Relaxed structures: MgLi2SiTe4

A uniaxial stress strained MgLi2SiTe4 along [100]. Positive strain is tensile. Indices refer to the conventional cell of the ordered crystal (I-42m). The atoms and the rest of the lattice relaxed, so that the only stress is the imposed one.

MgLi2SiTe4 (I-42m), relaxed in r2SCAN (our DFT code):
{"group": "I-42m", "cell": {"a": 6.205, "c": 12.623}, "sites": [["Li", "4d", 0, 0.5, 0.25], ["Mg", "2a", 0, 0, 0], ["Si", "2b", 0, 0, 0.5], ["Te", "8i", 0.2284, 0.2284, 0.622]]}

MgLi2SiTe4 (I-42m), relaxed in LDA (VASP):
{"group": "I-42m", "cell": {"a": 6.128, "c": 12.203}, "sites": [["Li", "4d", 0, 0.5, 0.25], ["Mg", "2a", 0, 0, 0], ["Si", "2b", 0, 0, 0.5], ["Te", "8i", 0.2297, 0.2297, 0.626]]}

MgLi2SiTe4 (I-42m), relaxed in r2SCAN+SOC (our DFT code):
{"group": "I-42m", "cell": {"a": 6.207, "c": 12.627}, "sites": [["Li", "4d", 0, 0.5, 0.25], ["Mg", "2a", 0, 0, 0], ["Si", "2b", 0, 0, 0.5], ["Te", "8i", 0.2286, 0.2286, 0.6221]]}

MgLi2SiTe4 (I-42m), -2% uniaxial strain along [100], relaxed in r2SCAN (our DFT code):
{"group": "I222", "cell": {"a": 6.081, "b": 6.266, "c": 12.703}, "sites": [["Li", "4j", 0, 0.5, 0.2511], ["Mg", "2a", 0, 0, 0], ["Si", "2c", 0, 0, 0.5], ["Te", "8k", 0.2296, 0.2278, 0.6218]]}

MgLi2SiTe4 (I-42m), -2% uniaxial strain along [100], relaxed in PBEsol (our DFT code):
{"group": "I222", "cell": {"a": 6.052, "b": 6.238, "c": 12.491}, "sites": [["Li", "4j", 0, 0.5, 0.2517], ["Mg", "2a", 0, 0, 0], ["Si", "2c", 0, 0, 0.5], ["Te", "8k", 0.23, 0.2275, 0.624]]}

MgLi2SiTe4 (I-42m), -2% uniaxial strain along [100], relaxed in LDA (VASP):
{"group": "I222", "cell": {"a": 6.006, "b": 6.189, "c": 12.29}, "sites": [["Li", "4j", 0, 0.5, 0.2518], ["Mg", "2a", 0, 0, 0], ["Si", "2c", 0, 0, 0.5], ["Te", "8k", 0.2313, 0.2286, 0.6257]]}

MgLi2SiTe4 (I-42m), -2% uniaxial strain along [100], relaxed in r2SCAN+SOC (our DFT code):
{"group": "I222", "cell": {"a": 6.083, "b": 6.268, "c": 12.708}, "sites": [["Li", "4j", 0, 0.5, 0.2511], ["Mg", "2a", 0, 0, 0], ["Si", "2c", 0, 0, 0.5], ["Te", "8k", 0.2298, 0.228, 0.6219]]}

MgLi2SiTe4 (I-42m), -1% uniaxial strain along [100], relaxed in r2SCAN (our DFT code):
{"group": "I222", "cell": {"a": 6.143, "b": 6.236, "c": 12.662}, "sites": [["Li", "4j", 0, 0.5, 0.2506], ["Mg", "2a", 0, 0, 0], ["Si", "2c", 0, 0, 0.5], ["Te", "8k", 0.2291, 0.2281, 0.6219]]}

MgLi2SiTe4 (I-42m), -1% uniaxial strain along [100], relaxed in PBEsol (our DFT code):
{"group": "I222", "cell": {"a": 6.113, "b": 6.207, "c": 12.449}, "sites": [["Li", "4j", 0, 0.5, 0.2508], ["Mg", "2a", 0, 0, 0], ["Si", "2c", 0, 0, 0.5], ["Te", "8k", 0.2292, 0.228, 0.6241]]}

MgLi2SiTe4 (I-42m), -1% uniaxial strain along [100], relaxed in LDA (VASP):
{"group": "I222", "cell": {"a": 6.067, "b": 6.159, "c": 12.246}, "sites": [["Li", "4j", 0, 0.5, 0.2509], ["Mg", "2a", 0, 0, 0], ["Si", "2c", 0, 0, 0.5], ["Te", "8k", 0.2305, 0.2291, 0.6259]]}

MgLi2SiTe4 (I-42m), -1% uniaxial strain along [100], relaxed in r2SCAN+SOC (our DFT code):
{"group": "I222", "cell": {"a": 6.145, "b": 6.238, "c": 12.667}, "sites": [["Li", "4j", 0, 0.5, 0.2506], ["Mg", "2a", 0, 0, 0], ["Si", "2c", 0, 0, 0.5], ["Te", "8k", 0.2292, 0.2283, 0.622]]}

MgLi2SiTe4 (I-42m), +1% uniaxial strain along [100], relaxed in r2SCAN (our DFT code):
{"group": "I222", "cell": {"a": 6.175, "b": 6.267, "c": 12.583}, "sites": [["Li", "4j", 0, 0.5, 0.2506], ["Mg", "2a", 0, 0, 0], ["Si", "2c", 0, 0, 0.5], ["Te", "8k", 0.2288, 0.2278, 0.3779]]}

MgLi2SiTe4 (I-42m), +1% uniaxial strain along [100], relaxed in PBEsol (our DFT code):
{"group": "I222", "cell": {"a": 6.144, "b": 6.237, "c": 12.368}, "sites": [["Li", "4j", 0, 0.5, 0.2509], ["Mg", "2a", 0, 0, 0], ["Si", "2c", 0, 0, 0.5], ["Te", "8k", 0.229, 0.2277, 0.3756]]}

MgLi2SiTe4 (I-42m), +1% uniaxial strain along [100], relaxed in LDA (VASP):
{"group": "I222", "cell": {"a": 6.099, "b": 6.189, "c": 12.159}, "sites": [["Li", "4j", 0, 0.5, 0.2509], ["Mg", "2a", 0, 0, 0], ["Si", "2c", 0, 0, 0.5], ["Te", "8k", 0.2302, 0.2289, 0.3739]]}

MgLi2SiTe4 (I-42m), +1% uniaxial strain along [100], relaxed in r2SCAN+SOC (our DFT code):
{"group": "I222", "cell": {"a": 6.176, "b": 6.269, "c": 12.589}, "sites": [["Li", "4j", 0, 0.5, 0.2506], ["Mg", "2a", 0, 0, 0], ["Si", "2c", 0, 0, 0.5], ["Te", "8k", 0.229, 0.228, 0.3778]]}

MgLi2SiTe4 (I-42m), +2% uniaxial strain along [100], relaxed in r2SCAN (our DFT code):
{"group": "I222", "cell": {"a": 6.145, "b": 6.329, "c": 12.547}, "sites": [["Li", "4j", 0, 0.5, 0.2512], ["Mg", "2a", 0, 0, 0], ["Si", "2c", 0, 0, 0.5], ["Te", "8k", 0.2291, 0.2272, 0.3778]]}

MgLi2SiTe4 (I-42m), +2% uniaxial strain along [100], relaxed in PBEsol (our DFT code):
{"group": "I222", "cell": {"a": 6.112, "b": 6.299, "c": 12.33}, "sites": [["Li", "4j", 0, 0.5, 0.2518], ["Mg", "2a", 0, 0, 0], ["Si", "2c", 0, 0, 0.5], ["Te", "8k", 0.2295, 0.2269, 0.3755]]}

MgLi2SiTe4 (I-42m), +2% uniaxial strain along [100], relaxed in LDA (VASP):
{"group": "I222", "cell": {"a": 6.068, "b": 6.251, "c": 12.118}, "sites": [["Li", "4j", 0, 0.5, 0.2519], ["Mg", "2a", 0, 0, 0], ["Si", "2c", 0, 0, 0.5], ["Te", "8k", 0.2308, 0.228, 0.3737]]}

MgLi2SiTe4 (I-42m), +2% uniaxial strain along [100], relaxed in r2SCAN+SOC (our DFT code):
{"group": "I222", "cell": {"a": 6.146, "b": 6.331, "c": 12.554}, "sites": [["Li", "4j", 0, 0.5, 0.2512], ["Mg", "2a", 0, 0, 0], ["Si", "2c", 0, 0, 0.5], ["Te", "8k", 0.2293, 0.2274, 0.3777]]}

MgLi2SiTe4 (I-42m), +2% uniaxial strain along [100], other dimensions held, relaxed in r2SCAN (our DFT code):
{"group": "I222", "cell": {"a": 6.205, "b": 6.329, "c": 12.623}, "sites": [["Li", "4j", 0, 0.5, 0.2507], ["Mg", "2a", 0, 0, 0], ["Si", "2c", 0, 0, 0.5], ["Te", "8k", 0.2284, 0.2272, 0.3785]]}

MgLi2SiTe4 (I-42m), +2% uniaxial strain along [100], other dimensions held, relaxed in PBEsol (our DFT code):
{"group": "I222", "cell": {"a": 6.175, "b": 6.299, "c": 12.408}, "sites": [["Li", "4j", 0, 0.5, 0.2511], ["Mg", "2a", 0, 0, 0], ["Si", "2c", 0, 0, 0.5], ["Te", "8k", 0.2286, 0.227, 0.3763]]}

MgLi2SiTe4 (I-42m), +2% uniaxial strain along [100], other dimensions held, relaxed in LDA (VASP):
{"group": "I222", "cell": {"a": 6.128, "b": 6.251, "c": 12.203}, "sites": [["Li", "4j", 0, 0.5, 0.2512], ["Mg", "2a", 0, 0, 0], ["Si", "2c", 0, 0, 0.5], ["Te", "8k", 0.2299, 0.2282, 0.3745]]}

MgLi2SiTe4 (I-42m), +2% uniaxial strain along [100], other dimensions held, relaxed in r2SCAN+SOC (our DFT code):
{"group": "I222", "cell": {"a": 6.207, "b": 6.331, "c": 12.627}, "sites": [["Li", "4j", 0, 0.5, 0.2508], ["Mg", "2a", 0, 0, 0], ["Si", "2c", 0, 0, 0.5], ["Te", "8k", 0.2286, 0.2274, 0.3784]]}
